Relaxed structures from a DFT study of a recoiling As atom in GaAs (F-43m); bonded to 4 Ga, 144-atom cell at 0 K, 55° from pointing at a bonded neighbour, on a line that passes 1.5 Å from the Ga atom 4.5 Å ahead

They can include metastable forms, forms that only their symmetry keeps from distorting, and reference structures, such as a clean host or a free molecule. Many lattices were held, and may come from another functional. Learned potentials proposed many of the starting structures, and made any amorphous part.

A supercell after a recoil (72 As and 72 Ga atoms), relaxed in r2SCAN:
144
Lattice="11.3395 -8.5046 -8.5046 11.3395 -8.5046 8.5046 -11.3395 -8.5046 8.5046" pbc="T T T"
As 10.021 -9.909 -7.081
Ga 8.569 -8.499 -5.679
Ga 11.445 -11.294 -5.629
As 7.157 -9.911 -4.249
As 12.848 -9.89 -4.2
As 10.02 -12.63 -4.137
As 15.612 -12.554 -4.032
Ga 17.062 -14.146 -2.851
Ga 5.74 -8.477 -2.855
Ga 11.434 -14.153 -2.826
Ga 8.568 -11.259 -2.754
Ga 14.2 -10.94 -2.404
As 10.003 -15.582 -1.42
As 15.667 -15.58 -1.423
As 7.162 -12.762 -1.413
As 12.825 -12.74 -1.388
As 4.347 -9.929 -1.415
As 10.017 -9.898 -1.371
As 7.152 -7.107 -1.385
As 4.348 -4.239 -1.414
Ga 11.428 -16.996 -0.006
Ga 3.022 -14.27 0.031
Ga 8.574 -14.183 0.011
Ga 14.276 -14.13 0.005
Ga 0.264 -11.534 -0.033
Ga 5.744 -11.376 0.033
Ga 11.385 -11.388 0.045
Ga 2.952 -8.487 0.033
Ga 8.578 -8.518 0.015
Ga 5.754 -5.657 0.022
Ga 0.251 -5.469 -0.015
Ga 3.006 -2.758 0.01
As 15.766 -12.584 1.188
As 15.664 -18.409 1.41
As 12.856 -15.576 1.41
As 18.507 -15.585 1.394
As -1.263 -12.837 1.424
As 9.972 -12.784 1.449
As 1.528 -9.951 1.395
As 12.843 -9.956 1.379
As 7.152 -9.923 1.424
As 4.406 -18.403 1.462
As 1.577 -15.644 1.461
As 7.199 -15.613 1.453
As 4.374 -12.836 1.491
As 4.326 -7.024 1.483
As 1.616 -4.124 1.466
As -1.096 -6.6 1.672
Ga 17.075 -14.086 2.717
Ga 14.322 -11.346 2.745
Ga 17.078 -19.825 2.828
Ga 14.255 -16.994 2.837
Ga 11.45 -14.17 2.84
Ga 2.934 -11.37 2.845
Ga 8.577 -11.329 2.829
Ga 0.076 -8.508 2.788
Ga 5.746 -8.495 2.843
Ga 5.749 -19.864 2.909
Ga 3.001 -17.016 2.939
Ga 8.627 -17.025 2.857
Ga 0.131 -14.24 2.855
Ga -2.728 -11.514 2.916
Ga 5.765 -14.304 2.965
Ga 2.948 -5.553 2.965
Ga -2.785 -5.447 2.985
As -1.365 -15.597 4.247
As 15.683 -15.538 4.2
As 7.166 -12.735 4.245
As 12.889 -12.732 4.216
As -1.327 -9.948 4.225
As 10.013 -9.908 4.229
As -4.135 -7.082 4.215
As 7.236 -18.472 4.276
As 12.86 -18.439 4.27
As 10.036 -15.592 4.272
As -4.195 -12.842 4.304
As 1.538 -12.805 4.264
As 4.33 -9.919 4.255
As 1.5 -7.074 4.253
As 7.162 -7.076 4.252
As 4.478 -15.813 4.501
Ga 8.605 -20.057 5.508
Ga 14.309 -19.886 5.639
Ga 8.641 -14.092 5.613
Ga 11.471 -11.298 5.626
Ga 0.049 -16.98 5.655
Ga 11.435 -17.012 5.705
Ga 2.967 -14.255 5.668
Ga -2.761 -14.222 5.71
Ga 14.267 -14.16 5.658
Ga 0.103 -11.366 5.661
Ga -5.569 -11.338 5.66
Ga 5.752 -11.329 5.676
Ga -2.726 -8.517 5.653
Ga 2.916 -8.488 5.671
Ga 8.597 -8.493 5.661
Ga -5.569 -5.686 5.65
Ga 5.909 -17.502 6.141
As 10.158 -18.787 6.907
As 12.998 -21.405 7.05
As 7.213 -21.312 7.047
As 7.101 -15.441 7
As 1.503 -15.626 7.07
As 12.857 -15.576 7.118
As -1.321 -12.782 7.085
As 4.306 -12.73 7.071
As 10.054 -12.697 7.069
As -4.125 -9.946 7.081
As 1.49 -9.911 7.075
As 7.177 -9.909 7.081
As 12.895 -9.908 7.067
As -6.924 -7.147 7.081
Ga 5.809 -19.506 7.998
Ga 2.865 -17.446 8.071
Ga 8.629 -22.706 8.504
Ga 0.105 -14.205 8.496
Ga 5.669 -14.138 8.517
Ga -2.727 -11.363 8.52
Ga 2.909 -11.319 8.487
Ga 8.602 -11.315 8.498
Ga -11.203 -8.513 8.514
Ga -5.514 -8.537 8.523
Ga 5.744 -8.491 8.487
Ga 8.706 -15.98 8.612
As 9.34 -18.154 9.091
As 4.29 -15.802 9.682
As 7.114 -18.699 9.934
As -1.323 -15.616 9.901
As 1.542 -12.787 9.891
As 7.149 -12.722 9.909
As -1.299 -9.936 9.928
As -4.167 -12.756 9.952
Ga 5.813 -16.97 11.218
Ga 2.969 -14.297 11.211
Ga 0.11 -17.028 11.297
Ga -2.739 -14.223 11.305
Ga 0.141 -11.364 11.318
As 4.416 -18.431 12.679
As 1.564 -15.648 12.706
As -1.232 -12.87 12.671
As 4.351 -12.823 12.683
Ga 2.998 -17.039 14.13
Ga 0.164 -14.246 14.144
As -1.288 -15.609 15.581
